Relaxed surfaces of Ba4Cs2Au21Ag2 (C2/m)

Miller indices refer to the conventional cell with roughly a = 9.9 Å, b = 5.7 Å, c = 24.8 Å, beta = 97.6°. A slab's termination, or an adsorbate's site, needn't be the most stable one. Unless it was free, the lattice is the bulk crystal's, which may come from another functional.

A (10-1) slab (6 Ag, 63 Au, 12 Ba and 6 Cs atoms), relaxed in r2SCAN+rVV10 with the first 40 atoms held:
87
Lattice="5.713 0 0 0 25.3464 0 0 0 31.2913" pbc="T T F"
Au 1.429 2.399 12.399
Au 4.284 2.399 12.399
Au 2.856 25.317 12.583
Ba 0 20.471 12.971
Au 2.856 15.607 13.322
Au 1.434 13.167 13.54
Au 4.279 13.167 13.54
Au 1.434 6.82 13.608
Au 4.279 6.82 13.608
Au 2.856 22.667 13.574
Au 2.856 4.38 13.827
Ba 0 24.863 14.178
Au 2.856 20.017 14.565
Au 1.429 17.589 14.75
Au 4.284 17.589 14.75
Au 2.856 1.718 14.787
Au 0 15.153 14.949
Ba 0 3.928 15.402
Cs 2.856 10.37 15.372
Au 2.856 24.422 15.776
Ag 0 12.496 15.916
Ag 2.856 6.151 16.013
Au 1.428 21.997 15.965
Au 4.285 21.997 15.965
Au 0 19.572 16.153
Ba 2.856 14.719 16.527
Cs 0 8.278 16.557
Au 2.856 3.495 16.98
Au 0 16.929 17.142
Au 1.428 1.059 17.179
Au 4.285 1.059 17.179
Au 0 23.977 17.364
Ba 2.856 19.131 17.751
Au 0 14.267 18.102
Au 1.422 11.827 18.321
Au 4.291 11.827 18.321
Au 1.422 5.481 18.389
Au 4.291 5.481 18.389
Au 0 21.327 18.355
Au 0 3.04 18.607
Ba 2.856 21.818 8.267
Au 0 23.885 8.712
Au 0 5.603 9.124
Au 1.499 8.004 9.092
Au 4.214 8.004 9.092
Cs 0 11.528 9.218
Ba 2.856 0.89 9.274
Au 0 21.257 9.769
Au 0 3.059 9.946
Au 1.38 18.865 10.059
Au 4.333 18.865 10.059
Au 2.856 16.41 10.157
Ba 2.856 5.324 10.585
Au 0 0.452 10.842
Au 1.431 23.366 11.146
Au 4.282 23.366 11.146
Ag 2.856 13.851 11.168
Ag 0 7.502 11.351
Au 2.856 20.92 11.378
Ba 0 16.042 11.623
Cs 2.856 9.86 11.794
Au 0 4.795 12.281
Au 2.856 18.274 12.386
Ba 2.856 23.514 18.983
Au 0 0.343 19.536
Au 1.434 16.296 19.491
Au 4.279 16.296 19.491
Au 0 18.668 19.513
Au 2.856 13.877 19.595
Cs 0 8.867 20.15
Ba 2.856 2.603 20.311
Ag 2.856 11.221 20.593
Au 1.473 20.657 20.734
Au 4.24 20.657 20.734
Ag 0 4.814 20.754
Au 0 23.008 20.775
Au 2.856 18.268 20.924
Ba 0 13.633 21.47
Au 0 2.251 21.733
Au 2.856 15.606 21.849
Au 1.497 25.161 21.807
Au 4.216 25.161 21.807
Au 2.856 22.738 21.948
Au 1.349 10.751 22.839
Au 4.364 10.751 22.839
Au 2.856 13.116 22.812
Cs 2.856 7.312 22.92
